Relaxed structures: R-3m Ti5Al2C3(0001) on P63/mmc BN(0001)

9 cells of Ti5Al2C3(0001) on 13 of BN(0001), with [2-1-10] along [7-5-20]; the film is strained by −1.8% and −1.8% in the plane and +1.0% along its normal. The learned potential PET-MAD placed the film on the substrate, for up to three pairs of terminations. DFT then relaxed up to 6 Å on each side of the interface, with the rest of the substrate held and the rest of the film rigid, and the same atoms of each slab alone.

The interface (18 Al, 78 B, 27 C, 78 N and 45 Ti atoms), relaxed in r2SCAN+rVV10:
246
Lattice="-2.5023 8.6682 0 -6.2557 -6.5011 0 0 0 46.08" pbc="T T F"
B -6.239 -5.056 6.712
N -6.239 -3.612 6.712
N -3.737 -3.611 6.712
B -4.988 -2.889 6.712
N -7.49 -1.444 6.712
N -4.988 -1.444 6.712
N -2.486 -1.444 6.712
B -6.239 -0.722 6.712
B -3.737 -0.722 6.712
B -1.234 -0.722 6.712
N -6.239 0.723 6.712
N -3.737 0.723 6.712
N -1.235 0.723 6.712
B -7.49 1.445 6.712
B -4.988 1.445 6.712
B -2.486 1.445 6.712
N -7.49 2.89 6.712
N -4.988 2.89 6.712
N -2.486 2.89 6.712
B -6.239 3.612 6.712
B -3.737 3.612 6.712
B -1.235 3.612 6.712
N -3.737 5.057 6.712
B -4.988 5.779 6.712
B -2.486 5.779 6.712
N -2.486 7.224 6.712
N -6.266 -5.066 10.035
B -6.265 -3.621 10.035
B -3.763 -3.621 10.035
N -5.014 -2.898 10.035
B -7.516 -1.454 10.035
B -5.014 -1.454 10.035
B -2.512 -1.454 10.035
N -6.266 -0.732 10.035
N -3.763 -0.732 10.035
N -1.261 -0.732 10.035
B -6.265 0.713 10.035
B -3.763 0.713 10.035
B -1.261 0.713 10.035
N -7.517 1.436 10.035
N -5.014 1.436 10.035
N -2.512 1.436 10.035
B -7.516 2.88 10.035
B -5.014 2.88 10.035
B -2.512 2.88 10.035
N -6.266 3.603 10.035
N -3.763 3.603 10.035
N -1.261 3.603 10.035
B -3.763 5.047 10.035
N -5.014 5.77 10.035
N -2.512 5.77 10.035
B -2.512 7.214 10.035
B -6.256 -5.056 13.403
N -6.256 -3.612 13.403
N -3.753 -3.612 13.403
B -5.005 -2.889 13.403
N -7.507 -1.445 13.403
N -5.005 -1.445 13.403
N -2.502 -1.445 13.403
B -6.256 -0.722 13.403
B -3.753 -0.722 13.403
B -1.251 -0.722 13.403
N -6.256 0.722 13.403
N -3.753 0.722 13.403
N -1.251 0.722 13.403
B -7.507 1.445 13.403
B -5.005 1.445 13.403
B -2.502 1.445 13.403
N -7.507 2.889 13.403
N -5.005 2.889 13.403
N -2.502 2.889 13.403
B -6.256 3.612 13.403
B -3.753 3.612 13.403
B -1.251 3.612 13.403
N -3.753 5.056 13.403
B -5.005 5.779 13.403
B -2.502 5.779 13.403
N -2.502 7.223 13.403
N -6.256 -5.056 16.639
B -6.256 -3.612 16.639
B -3.753 -3.612 16.639
N -5.005 -2.889 16.639
B -7.507 -1.445 16.639
B -5.005 -1.445 16.639
B -2.502 -1.445 16.639
N -6.256 -0.722 16.639
N -3.753 -0.722 16.639
N -1.251 -0.722 16.639
B -6.256 0.722 16.639
B -3.753 0.722 16.639
B -1.251 0.722 16.639
N -7.507 1.445 16.639
N -5.005 1.445 16.639
N -2.502 1.445 16.639
B -7.507 2.889 16.639
B -5.005 2.889 16.639
B -2.502 2.889 16.639
N -6.256 3.612 16.639
N -3.753 3.612 16.639
N -1.251 3.612 16.639
B -3.753 5.056 16.639
N -5.005 5.779 16.639
N -2.502 5.779 16.639
B -2.502 7.223 16.639
B -6.26 -5.062 19.923
N -6.259 -3.617 19.904
N -3.755 -3.616 19.906
B -5.007 -2.896 19.885
N -7.51 -1.451 19.906
N -5.008 -1.45 19.869
N -2.506 -1.449 19.907
B -6.261 -0.728 19.887
B -3.756 -0.726 19.886
B -1.253 -0.728 19.924
N -6.26 0.717 19.909
N -3.759 0.718 19.908
N -1.255 0.717 19.932
B -7.511 1.44 19.925
B -5.009 1.443 19.916
B -2.506 1.44 19.928
N -7.511 2.885 19.932
N -5.008 2.885 19.933
N -2.506 2.883 19.932
B -6.258 3.606 19.928
B -3.757 3.607 19.941
B -1.257 3.605 19.912
N -3.756 5.051 19.932
B -5.005 5.772 19.913
B -2.506 5.773 19.928
N -2.505 7.218 19.933
B -5.009 -1.468 22.816
N -5.006 -2.893 22.948
B -6.252 -3.646 23.026
B -2.498 -1.458 23.031
N -6.243 -0.753 22.95
N -3.775 -0.756 22.961
B -6.272 0.701 23.037
B -3.729 -3.586 23.089
B -7.482 -1.512 23.086
B -3.811 0.696 23.098
N -5.063 1.443 23.128
N -1.24 3.532 23.123
N -6.272 3.665 23.148
N -2.432 5.734 23.145
N -4.961 5.795 23.122
N -6.28 -5.082 23.203
N -1.242 -0.761 23.213
N -7.504 1.446 23.202
N -2.561 1.369 23.153
B -1.287 0.692 23.261
B -7.496 2.903 23.267
N -3.752 3.589 23.271
B -2.481 7.173 23.28
B -2.516 2.825 23.435
B -5.033 2.9 23.439
B -3.712 5.043 23.44
Ti -4.983 -1.451 25.284
Ti -8.743 2.149 25.33
Ti -2.853 0.797 25.386
Ti -5.756 1.456 25.373
Ti -0.875 2.927 25.364
Ti -3.742 3.601 25.438
Ti -6.616 4.231 25.381
Ti -1.757 5.776 25.377
Ti -4.587 6.414 25.364
C -5.399 -3.138 26.378
C -3.328 -0.968 26.384
C -6.242 -0.265 26.38
C -1.213 1.215 26.45
C -4.133 1.902 26.493
C -7.069 2.605 26.454
C -2.073 4.111 26.49
C -5.018 4.791 26.495
C -2.938 6.978 26.46
Ti -5.819 -4.829 27.746
Ti -3.755 -2.658 27.74
Ti -6.649 -1.93 27.74
Ti -1.657 -0.491 27.743
Ti -4.571 0.217 27.744
Ti -7.494 0.944 27.745
Ti -2.476 2.402 27.784
Ti -5.409 3.106 27.786
Ti -3.333 5.288 27.782
C -7.067 -3.623 29.043
C -4.991 -1.463 29.031
C -7.907 -0.737 29.045
C -2.905 0.704 29.045
C -5.827 1.418 29.044
C -8.745 2.152 29.043
C -6.662 4.322 29.044
C -4.58 6.494 29.047
C -3.74 3.599 29.059
Ti -5.407 -3.145 30.145
Ti -3.322 -0.978 30.145
Ti -6.241 -0.256 30.145
Ti -1.237 1.189 30.145
Ti -4.156 1.911 30.145
Ti -7.076 2.634 30.145
Ti -2.071 4.078 30.145
Ti -4.99 4.801 30.145
Ti -2.905 6.968 30.145
Al -5.825 -4.83 32.44
Al -3.739 -2.663 32.44
Al -6.659 -1.941 32.44
Al -1.654 -0.496 32.44
Al -4.573 0.226 32.44
Al -7.493 0.949 32.44
Al -2.488 2.393 32.44
Al -5.407 3.116 32.44
Al -3.322 5.283 32.44
Ti -5.407 -3.143 34.7
Ti -3.322 -0.976 34.7
Ti -6.241 -0.254 34.7
Ti -1.237 1.191 34.7
Ti -4.156 1.913 34.7
Ti -7.075 2.636 34.7
Ti -2.071 4.081 34.7
Ti -4.99 4.803 34.7
Ti -2.905 6.97 34.7
C -7.074 -3.624 35.858
C -4.989 -1.457 35.858
C -7.909 -0.734 35.858
C -2.904 0.71 35.858
C -5.823 1.433 35.858
C -8.743 2.155 35.858
C -3.738 3.6 35.858
C -6.657 4.322 35.858
C -4.572 6.489 35.858
Ti -5.824 -4.827 37.032
Ti -3.738 -2.66 37.032
Ti -6.658 -1.938 37.032
Ti -1.653 -0.493 37.032
Ti -4.572 0.229 37.032
Ti -7.492 0.952 37.032
Ti -2.487 2.397 37.032
Ti -5.407 3.119 37.032
Ti -3.321 5.286 37.032
Al -5.405 -3.138 39.281
Al -3.32 -0.971 39.281
Al -6.239 -0.248 39.281
Al -1.235 1.196 39.281
Al -4.154 1.919 39.281
Al -7.074 2.641 39.281
Al -2.069 4.086 39.281
Al -4.988 4.808 39.281
Al -2.903 6.975 39.281

The strained slab of R-3m Ti5Al2C3(0001) alone (18 Al, 27 C and 45 Ti atoms), relaxed in r2SCAN+rVV10:
90
Lattice="-2.5023 8.6682 0 -6.2557 -6.5011 0 0 0 28" pbc="T T F"
Ti -7.078 -3.634 7.067
Ti -4.993 -1.467 7.067
Ti -7.912 -0.745 7.067
Ti -2.908 0.7 7.067
Ti -5.827 1.422 7.067
Ti -8.746 2.144 7.067
Ti -3.742 3.589 7.067
Ti -6.661 4.311 7.067
Ti -4.576 6.479 7.067
C -5.409 -3.149 8.123
C -3.324 -0.982 8.123
C -6.243 -0.26 8.123
C -1.239 1.185 8.123
C -4.158 1.907 8.123
C -7.077 2.629 8.123
C -2.073 4.074 8.123
C -4.992 4.796 8.123
C -2.907 6.963 8.123
Ti -5.826 -4.835 9.449
Ti -3.741 -2.668 9.449
Ti -6.66 -1.946 9.449
Ti -1.656 -0.501 9.449
Ti -4.575 0.221 9.449
Ti -7.495 0.944 9.449
Ti -2.49 2.388 9.449
Ti -5.409 3.111 9.449
Ti -3.324 5.278 9.449
C -7.078 -3.633 10.741
C -4.993 -1.466 10.741
C -7.912 -0.744 10.741
C -2.907 0.701 10.741
C -5.827 1.423 10.741
C -8.746 2.146 10.741
C -3.741 3.59 10.741
C -6.661 4.313 10.741
C -4.575 6.48 10.741
Ti -5.409 -3.15 11.834
Ti -3.324 -0.983 11.834
Ti -6.243 -0.261 11.834
Ti -1.239 1.184 11.834
Ti -4.158 1.906 11.834
Ti -7.077 2.629 11.834
Ti -2.073 4.073 11.834
Ti -4.992 4.796 11.834
Ti -2.907 6.963 11.834
Al -5.827 -4.835 14.129
Al -3.741 -2.668 14.129
Al -6.661 -1.946 14.129
Al -1.656 -0.501 14.129
Al -4.575 0.221 14.129
Al -7.495 0.944 14.129
Al -2.49 2.388 14.129
Al -5.41 3.111 14.129
Al -3.324 5.278 14.129
Ti -5.409 -3.148 16.389
Ti -3.324 -0.981 16.389
Ti -6.243 -0.259 16.389
Ti -1.239 1.186 16.389
Ti -4.158 1.909 16.389
Ti -7.077 2.631 16.389
Ti -2.073 4.075 16.389
Ti -4.992 4.798 16.389
Ti -2.907 6.965 16.389
C -7.077 -3.629 17.547
C -4.991 -1.462 17.547
C -7.911 -0.739 17.547
C -2.906 0.705 17.547
C -5.825 1.428 17.547
C -8.745 2.15 17.547
C -3.74 3.595 17.547
C -6.66 4.317 17.547
C -4.574 6.484 17.547
Ti -5.825 -4.832 18.721
Ti -3.74 -2.665 18.721
Ti -6.66 -1.943 18.721
Ti -1.655 -0.498 18.721
Ti -4.574 0.224 18.721
Ti -7.494 0.947 18.721
Ti -2.489 2.391 18.721
Ti -5.409 3.114 18.721
Ti -3.323 5.281 18.721
Al -5.407 -3.143 20.97
Al -3.322 -0.976 20.97
Al -6.241 -0.253 20.97
Al -1.237 1.191 20.97
Al -4.156 1.914 20.97
Al -7.076 2.636 20.97
Al -2.071 4.081 20.97
Al -4.99 4.803 20.97
Al -2.905 6.97 20.97

The interface (18 Al, 78 B, 27 C, 78 N and 45 Ti atoms), relaxed in r2SCAN+rVV10:
246
Lattice="-2.5023 8.6682 0 -6.2557 -6.5011 0 0 0 48" pbc="T T F"
B -6.239 -5.056 6.911
N -6.239 -3.612 6.91
N -3.737 -3.611 6.91
B -4.988 -2.889 6.911
N -7.49 -1.444 6.91
N -4.988 -1.444 6.91
N -2.486 -1.444 6.91
B -6.239 -0.722 6.911
B -3.737 -0.722 6.911
B -1.234 -0.722 6.911
N -6.239 0.723 6.91
N -3.737 0.723 6.91
N -1.235 0.723 6.91
B -7.49 1.445 6.911
B -4.988 1.445 6.911
B -2.486 1.445 6.911
N -7.49 2.89 6.91
N -4.988 2.89 6.91
N -2.486 2.89 6.91
B -6.239 3.612 6.911
B -3.737 3.612 6.911
B -1.235 3.612 6.911
N -3.737 5.057 6.91
B -4.988 5.779 6.911
B -2.486 5.779 6.911
N -2.486 7.224 6.91
N -6.266 -5.066 10.234
B -6.265 -3.621 10.234
B -3.763 -3.621 10.234
N -5.014 -2.898 10.234
B -7.516 -1.454 10.234
B -5.014 -1.454 10.234
B -2.512 -1.454 10.234
N -6.266 -0.732 10.234
N -3.763 -0.732 10.234
N -1.261 -0.732 10.234
B -6.265 0.713 10.234
B -3.763 0.713 10.234
B -1.261 0.713 10.234
N -7.517 1.436 10.234
N -5.014 1.436 10.234
N -2.512 1.436 10.234
B -7.516 2.88 10.234
B -5.014 2.88 10.234
B -2.512 2.88 10.234
N -6.266 3.603 10.234
N -3.763 3.603 10.234
N -1.261 3.603 10.234
B -3.763 5.047 10.234
N -5.014 5.77 10.234
N -2.512 5.77 10.234
B -2.512 7.214 10.234
B -6.256 -5.056 13.602
N -6.256 -3.612 13.602
N -3.753 -3.612 13.602
B -5.005 -2.889 13.602
N -7.507 -1.445 13.602
N -5.005 -1.445 13.602
N -2.502 -1.445 13.602
B -6.256 -0.722 13.602
B -3.753 -0.722 13.602
B -1.251 -0.722 13.602
N -6.256 0.722 13.602
N -3.753 0.722 13.602
N -1.251 0.722 13.602
B -7.507 1.445 13.602
B -5.005 1.445 13.602
B -2.502 1.445 13.602
N -7.507 2.889 13.602
N -5.005 2.889 13.602
N -2.502 2.889 13.602
B -6.256 3.612 13.602
B -3.753 3.612 13.602
B -1.251 3.612 13.602
N -3.753 5.056 13.602
B -5.005 5.779 13.602
B -2.502 5.779 13.602
N -2.502 7.223 13.602
N -6.256 -5.056 16.838
B -6.256 -3.612 16.838
B -3.753 -3.612 16.838
N -5.005 -2.889 16.838
B -7.507 -1.445 16.838
B -5.005 -1.445 16.838
B -2.502 -1.445 16.838
N -6.256 -0.722 16.838
N -3.753 -0.722 16.838
N -1.251 -0.722 16.838
B -6.256 0.722 16.838
B -3.753 0.722 16.838
B -1.251 0.722 16.838
N -7.507 1.445 16.838
N -5.005 1.445 16.838
N -2.502 1.445 16.838
B -7.507 2.889 16.838
B -5.005 2.889 16.838
B -2.502 2.889 16.838
N -6.256 3.612 16.838
N -3.753 3.612 16.838
N -1.251 3.612 16.838
B -3.753 5.056 16.838
N -5.005 5.779 16.838
N -2.502 5.779 16.838
B -2.502 7.223 16.838
B -6.266 -5.053 20.148
N -6.266 -3.609 20.148
N -3.764 -3.609 20.146
B -5.015 -2.886 20.146
N -7.517 -1.442 20.146
N -5.015 -1.442 20.146
N -2.512 -1.442 20.147
B -6.266 -0.719 20.146
B -3.764 -0.719 20.147
B -1.261 -0.719 20.147
N -6.266 0.725 20.145
N -3.764 0.725 20.147
N -1.261 0.726 20.149
B -7.517 1.448 20.146
B -5.015 1.448 20.146
B -2.513 1.448 20.148
N -7.517 2.893 20.147
N -5.015 2.893 20.146
N -2.512 2.892 20.148
B -6.266 3.615 20.146
B -3.764 3.615 20.147
B -1.261 3.615 20.148
N -3.764 5.059 20.146
B -5.015 5.782 20.146
B -2.512 5.782 20.146
N -2.513 7.227 20.146
B -6.281 -3.611 23.447
B -3.779 -3.611 23.433
N -5.03 -2.888 23.434
B -7.532 -1.442 23.43
B -5.031 -1.443 23.427
B -2.529 -1.443 23.436
N -6.281 -0.721 23.416
N -3.78 -0.72 23.43
N -1.278 -0.721 23.44
B -6.282 0.724 23.418
B -3.781 0.724 23.437
N -7.533 1.446 23.419
N -5.031 1.447 23.422
B -7.532 2.89 23.434
B -5.03 2.891 23.43
B -2.528 2.892 23.449
N -6.282 3.613 23.428
N -3.779 3.614 23.437
N -1.276 3.614 23.446
B -3.779 5.059 23.433
N -5.03 5.78 23.43
N -2.528 5.78 23.425
B -2.528 7.225 23.429
N -6.282 -5.056 23.45
B -1.278 0.723 23.451
N -2.529 1.447 23.454
Al -6.148 -5.538 27.19
Al -4.065 -3.373 27.192
Al -6.987 -2.654 27.191
Al -1.973 -1.209 27.191
Al -4.894 -0.488 27.192
Al -7.817 0.236 27.192
Al -2.81 1.677 27.19
Al -5.731 2.404 27.192
Al -3.649 4.566 27.191
Ti -5.733 -3.864 29.426
Ti -3.647 -1.697 29.426
Ti -6.567 -0.976 29.425
Ti -1.563 0.47 29.426
Ti -4.482 1.192 29.425
Ti -7.402 1.915 29.425
Ti -2.397 3.359 29.426
Ti -5.317 4.082 29.426
Ti -3.231 6.248 29.426
C -5.316 -2.179 30.598
C -3.231 -0.012 30.599
C -6.15 0.71 30.598
C -1.146 2.155 30.598
C -4.065 2.877 30.599
C -6.984 3.6 30.598
C -1.98 5.044 30.598
C -4.899 5.767 30.599
C -2.814 7.934 30.598
Ti -6.15 -5.549 31.747
Ti -4.065 -3.382 31.748
Ti -6.984 -2.66 31.747
Ti -1.979 -1.215 31.748
Ti -4.899 -0.492 31.747
Ti -7.818 0.23 31.747
Ti -2.814 1.674 31.748
Ti -5.733 2.397 31.747
Ti -3.648 4.564 31.748
Al -5.735 -3.873 34.037
Al -3.65 -1.706 34.037
Al -6.569 -0.984 34.037
Al -1.565 0.461 34.037
Al -4.484 1.183 34.037
Al -7.403 1.906 34.037
Al -2.399 3.35 34.037
Al -5.318 4.073 34.037
Al -3.233 6.24 34.037
Ti -6.152 -5.558 36.332
Ti -4.067 -3.391 36.332
Ti -6.986 -2.668 36.332
Ti -1.982 -1.224 36.332
Ti -4.901 -0.501 36.332
Ti -7.82 0.221 36.332
Ti -2.816 1.666 36.332
Ti -5.735 2.388 36.332
Ti -3.65 4.555 36.332
C -5.318 -2.187 37.43
C -3.232 -0.02 37.43
C -6.152 0.703 37.43
C -1.147 2.147 37.43
C -4.067 2.87 37.43
C -6.986 3.592 37.43
C -1.981 5.037 37.43
C -4.901 5.759 37.43
C -2.816 7.926 37.43
Ti -5.737 -3.873 38.723
Ti -3.652 -1.706 38.723
Ti -6.572 -0.984 38.723
Ti -1.567 0.461 38.723
Ti -4.486 1.183 38.723
Ti -7.406 1.906 38.723
Ti -2.401 3.35 38.723
Ti -5.32 4.072 38.723
Ti -3.235 6.24 38.723
C -6.151 -5.559 40.047
C -4.066 -3.392 40.047
C -6.985 -2.67 40.047
C -1.981 -1.225 40.047
C -4.9 -0.503 40.047
C -7.819 0.22 40.047
C -2.815 1.664 40.047
C -5.734 2.387 40.047
C -3.649 4.554 40.047
Ti -5.319 -2.188 41.135
Ti -3.234 -0.021 41.135
Ti -6.153 0.701 41.135
Ti -1.148 2.146 41.135
Ti -4.068 2.868 41.135
Ti -6.987 3.591 41.135
Ti -1.983 5.035 41.135
Ti -4.902 5.758 41.135
Ti -2.817 7.925 41.135

The strained slab of R-3m Ti5Al2C3(0001) alone (18 Al, 27 C and 45 Ti atoms), relaxed in r2SCAN+rVV10:
90
Lattice="-2.5023 8.6682 0 -6.2557 -6.5011 0 0 0 28" pbc="T T F"
Al -6.148 -5.539 7.028
Al -4.063 -3.372 7.028
Al -6.982 -2.649 7.028
Al -1.978 -1.205 7.028
Al -4.897 -0.482 7.028
Al -7.816 0.24 7.028
Al -2.812 1.685 7.028
Al -5.731 2.407 7.028
Al -3.646 4.574 7.028
Ti -5.734 -3.859 9.267
Ti -3.648 -1.692 9.267
Ti -6.568 -0.969 9.267
Ti -1.563 0.475 9.267
Ti -4.482 1.198 9.267
Ti -7.402 1.92 9.267
Ti -2.397 3.365 9.267
Ti -5.317 4.087 9.267
Ti -3.231 6.254 9.267
C -5.317 -2.173 10.438
C -3.231 -0.006 10.438
C -6.151 0.716 10.438
C -1.146 2.161 10.438
C -4.065 2.883 10.438
C -6.985 3.605 10.438
C -1.98 5.05 10.438
C -4.9 5.772 10.438
C -2.814 7.939 10.438
Ti -6.151 -5.543 11.587
Ti -4.065 -3.376 11.587
Ti -6.985 -2.654 11.587
Ti -1.98 -1.209 11.587
Ti -4.899 -0.487 11.587
Ti -7.819 0.236 11.587
Ti -2.814 1.68 11.587
Ti -5.733 2.403 11.587
Ti -3.648 4.57 11.587
Al -5.736 -3.862 13.872
Al -3.651 -1.695 13.872
Al -6.57 -0.973 13.872
Al -1.566 0.472 13.872
Al -4.485 1.194 13.872
Al -7.404 1.916 13.872
Al -2.4 3.361 13.872
Al -5.319 4.083 13.872
Al -3.234 6.25 13.872
Ti -6.153 -5.547 16.167
Ti -4.068 -3.38 16.167
Ti -6.987 -2.658 16.167
Ti -1.982 -1.213 16.167
Ti -4.902 -0.491 16.167
Ti -7.821 0.232 16.167
Ti -2.817 1.676 16.167
Ti -5.736 2.399 16.167
Ti -3.651 4.566 16.167
C -5.319 -2.176 17.265
C -3.233 -0.009 17.265
C -6.153 0.713 17.265
C -1.148 2.158 17.265
C -4.067 2.881 17.265
C -6.987 3.603 17.265
C -1.982 5.048 17.265
C -4.902 5.77 17.265
C -2.816 7.937 17.265
Ti -5.738 -3.863 18.558
Ti -3.653 -1.696 18.558
Ti -6.572 -0.973 18.558
Ti -1.568 0.472 18.558
Ti -4.487 1.194 18.558
Ti -7.406 1.916 18.558
Ti -2.402 3.361 18.558
Ti -5.321 4.083 18.558
Ti -3.236 6.25 18.558
C -6.152 -5.548 19.882
C -4.067 -3.381 19.882
C -6.986 -2.659 19.882
C -1.982 -1.214 19.882
C -4.901 -0.492 19.882
C -7.82 0.23 19.882
C -2.816 1.675 19.882
C -5.735 2.398 19.882
C -3.65 4.565 19.882
Ti -5.32 -2.178 20.97
Ti -3.234 -0.01 20.97
Ti -6.154 0.712 20.97
Ti -1.149 2.157 20.97
Ti -4.069 2.879 20.97
Ti -6.988 3.601 20.97
Ti -1.983 5.046 20.97
Ti -4.903 5.768 20.97
Ti -2.817 7.935 20.97

The interface (18 Al, 78 B, 27 C, 78 N and 45 Ti atoms), relaxed in r2SCAN+rVV10:
246
Lattice="-2.5023 8.6682 0 -6.2557 -6.5011 0 0 0 48" pbc="T T F"
B -6.239 -5.056 6.896
N -6.239 -3.612 6.896
N -3.737 -3.611 6.896
B -4.988 -2.889 6.896
N -7.49 -1.444 6.896
N -4.988 -1.444 6.896
N -2.486 -1.444 6.896
B -6.239 -0.722 6.896
B -3.737 -0.722 6.896
B -1.234 -0.722 6.896
N -6.239 0.723 6.896
N -3.737 0.723 6.896
N -1.235 0.723 6.896
B -7.49 1.445 6.896
B -4.988 1.445 6.896
B -2.486 1.445 6.896
N -7.49 2.89 6.896
N -4.988 2.89 6.896
N -2.486 2.89 6.896
B -6.239 3.612 6.896
B -3.737 3.612 6.896
B -1.235 3.612 6.896
N -3.737 5.057 6.896
B -4.988 5.779 6.896
B -2.486 5.779 6.896
N -2.486 7.224 6.896
N -6.266 -5.066 10.219
B -6.265 -3.621 10.219
B -3.763 -3.621 10.219
N -5.014 -2.898 10.219
B -7.516 -1.454 10.219
B -5.014 -1.454 10.219
B -2.512 -1.454 10.219
N -6.266 -0.732 10.219
N -3.763 -0.732 10.219
N -1.261 -0.732 10.219
B -6.265 0.713 10.219
B -3.763 0.713 10.219
B -1.261 0.713 10.219
N -7.517 1.436 10.219
N -5.014 1.436 10.219
N -2.512 1.436 10.219
B -7.516 2.88 10.219
B -5.014 2.88 10.219
B -2.512 2.88 10.219
N -6.266 3.603 10.219
N -3.763 3.603 10.219
N -1.261 3.603 10.219
B -3.763 5.047 10.219
N -5.014 5.77 10.219
N -2.512 5.77 10.219
B -2.512 7.214 10.219
B -6.256 -5.056 13.588
N -6.256 -3.612 13.588
N -3.753 -3.612 13.588
B -5.005 -2.889 13.588
N -7.507 -1.445 13.588
N -5.005 -1.445 13.588
N -2.502 -1.445 13.588
B -6.256 -0.722 13.588
B -3.753 -0.722 13.588
B -1.251 -0.722 13.588
N -6.256 0.722 13.588
N -3.753 0.722 13.588
N -1.251 0.722 13.588
B -7.507 1.445 13.588
B -5.005 1.445 13.588
B -2.502 1.445 13.588
N -7.507 2.889 13.588
N -5.005 2.889 13.588
N -2.502 2.889 13.588
B -6.256 3.612 13.588
B -3.753 3.612 13.588
B -1.251 3.612 13.588
N -3.753 5.056 13.588
B -5.005 5.779 13.588
B -2.502 5.779 13.588
N -2.502 7.223 13.588
N -6.256 -5.056 16.823
B -6.256 -3.612 16.823
B -3.753 -3.612 16.823
N -5.005 -2.889 16.823
B -7.507 -1.445 16.823
B -5.005 -1.445 16.823
B -2.502 -1.445 16.823
N -6.256 -0.722 16.823
N -3.753 -0.722 16.823
N -1.251 -0.722 16.823
B -6.256 0.722 16.823
B -3.753 0.722 16.823
B -1.251 0.722 16.823
N -7.507 1.445 16.823
N -5.005 1.445 16.823
N -2.502 1.445 16.823
B -7.507 2.889 16.823
B -5.005 2.889 16.823
B -2.502 2.889 16.823
N -6.256 3.612 16.823
N -3.753 3.612 16.823
N -1.251 3.612 16.823
B -3.753 5.056 16.823
N -5.005 5.779 16.823
N -2.502 5.779 16.823
B -2.502 7.223 16.823
B -6.252 -5.055 20.13
N -6.251 -3.61 20.13
N -3.749 -3.61 20.133
B -5 -2.888 20.131
N -7.503 -1.443 20.131
N -5 -1.443 20.131
N -2.498 -1.443 20.132
B -6.252 -0.721 20.131
B -3.749 -0.721 20.132
B -1.247 -0.721 20.131
N -6.252 0.724 20.13
N -3.749 0.724 20.131
N -1.247 0.724 20.13
B -7.503 1.446 20.131
B -5 1.446 20.131
B -2.498 1.446 20.13
N -7.503 2.891 20.131
N -5 2.891 20.131
N -2.498 2.891 20.13
B -6.251 3.613 20.131
B -3.749 3.613 20.131
B -1.247 3.613 20.13
N -3.749 5.058 20.132
B -5 5.78 20.133
B -2.498 5.78 20.131
N -2.498 7.225 20.131
N -6.253 -5.057 23.403
B -6.254 -3.613 23.409
B -3.752 -3.613 23.432
N -5.003 -2.89 23.421
B -7.504 -1.446 23.414
B -5.002 -1.445 23.421
B -2.499 -1.445 23.432
N -6.253 -0.724 23.412
N -3.75 -0.723 23.424
N -1.247 -0.723 23.421
B -6.253 0.721 23.414
B -3.751 0.722 23.414
B -1.248 0.722 23.409
N -7.504 1.443 23.412
N -5.002 1.444 23.412
N -2.499 1.443 23.402
B -7.505 2.888 23.415
B -5.003 2.888 23.421
B -2.499 2.888 23.408
N -6.254 3.611 23.424
N -3.751 3.61 23.421
N -1.249 3.611 23.402
B -3.751 5.054 23.432
N -5.002 5.778 23.442
N -2.5 5.777 23.423
B -2.499 7.222 23.421
Al -5.42 -2.167 27.178
Al -3.339 0 27.179
Al -6.255 0.726 27.179
Al -1.249 2.17 27.179
Al -4.165 2.894 27.179
Al -7.082 3.613 27.179
Al -2.085 5.066 27.179
Al -5.003 5.782 27.176
Al -2.921 7.952 27.179
Ti -6.255 -5.541 29.43
Ti -4.17 -3.374 29.43
Ti -7.09 -2.651 29.43
Ti -2.085 -1.207 29.43
Ti -5.005 -0.485 29.431
Ti -7.924 0.239 29.431
Ti -2.919 1.682 29.43
Ti -5.838 2.405 29.431
Ti -3.754 4.573 29.43
C -5.839 -3.855 30.537
C -3.753 -1.688 30.538
C -6.673 -0.966 30.538
C -1.668 0.479 30.537
C -4.587 1.201 30.538
C -7.507 1.924 30.538
C -2.502 3.368 30.537
C -5.422 4.091 30.538
C -3.336 6.258 30.538
Ti -5.421 -2.169 31.826
Ti -3.336 -0.002 31.826
Ti -6.255 0.721 31.827
Ti -1.251 2.166 31.826
Ti -4.17 2.888 31.826
Ti -7.089 3.61 31.826
Ti -2.085 5.055 31.826
Ti -5.004 5.777 31.826
Ti -2.919 7.944 31.826
C -6.255 -5.537 33.125
C -4.17 -3.37 33.125
C -7.089 -2.648 33.125
C -2.084 -1.203 33.125
C -5.004 -0.481 33.125
C -7.923 0.242 33.125
C -2.918 1.687 33.125
C -5.838 2.409 33.125
C -3.753 4.576 33.125
Ti -5.838 -3.852 34.227
Ti -3.753 -1.685 34.227
Ti -6.672 -0.963 34.227
Ti -1.668 0.482 34.227
Ti -4.587 1.205 34.227
Ti -7.506 1.927 34.227
Ti -2.502 3.372 34.227
Ti -5.421 4.094 34.227
Ti -3.336 6.261 34.227
Al -5.421 -2.166 36.522
Al -3.335 0.001 36.522
Al -6.255 0.724 36.522
Al -1.25 2.168 36.522
Al -4.169 2.891 36.522
Al -7.089 3.613 36.522
Al -2.084 5.058 36.522
Al -5.004 5.78 36.522
Al -2.918 7.947 36.522
Ti -5.837 -3.852 38.791
Ti -3.752 -1.685 38.791
Ti -6.671 -0.963 38.791
Ti -1.667 0.482 38.791
Ti -4.586 1.204 38.791
Ti -7.505 1.927 38.791
Ti -2.501 3.371 38.791
Ti -5.42 4.094 38.791
Ti -3.335 6.261 38.791
C -6.255 -5.539 39.949
C -4.17 -3.372 39.949
C -7.089 -2.649 39.949
C -2.084 -1.205 39.949
C -5.004 -0.482 39.949
C -7.923 0.24 39.949
C -2.918 1.685 39.949
C -5.838 2.407 39.949
C -3.753 4.574 39.949
Ti -5.421 -2.169 41.123
Ti -3.336 -0.001 41.123
Ti -6.255 0.721 41.123
Ti -1.251 2.166 41.123
Ti -4.17 2.888 41.123
Ti -7.09 3.61 41.123
Ti -2.085 5.055 41.123
Ti -5.004 5.777 41.123
Ti -2.919 7.944 41.123
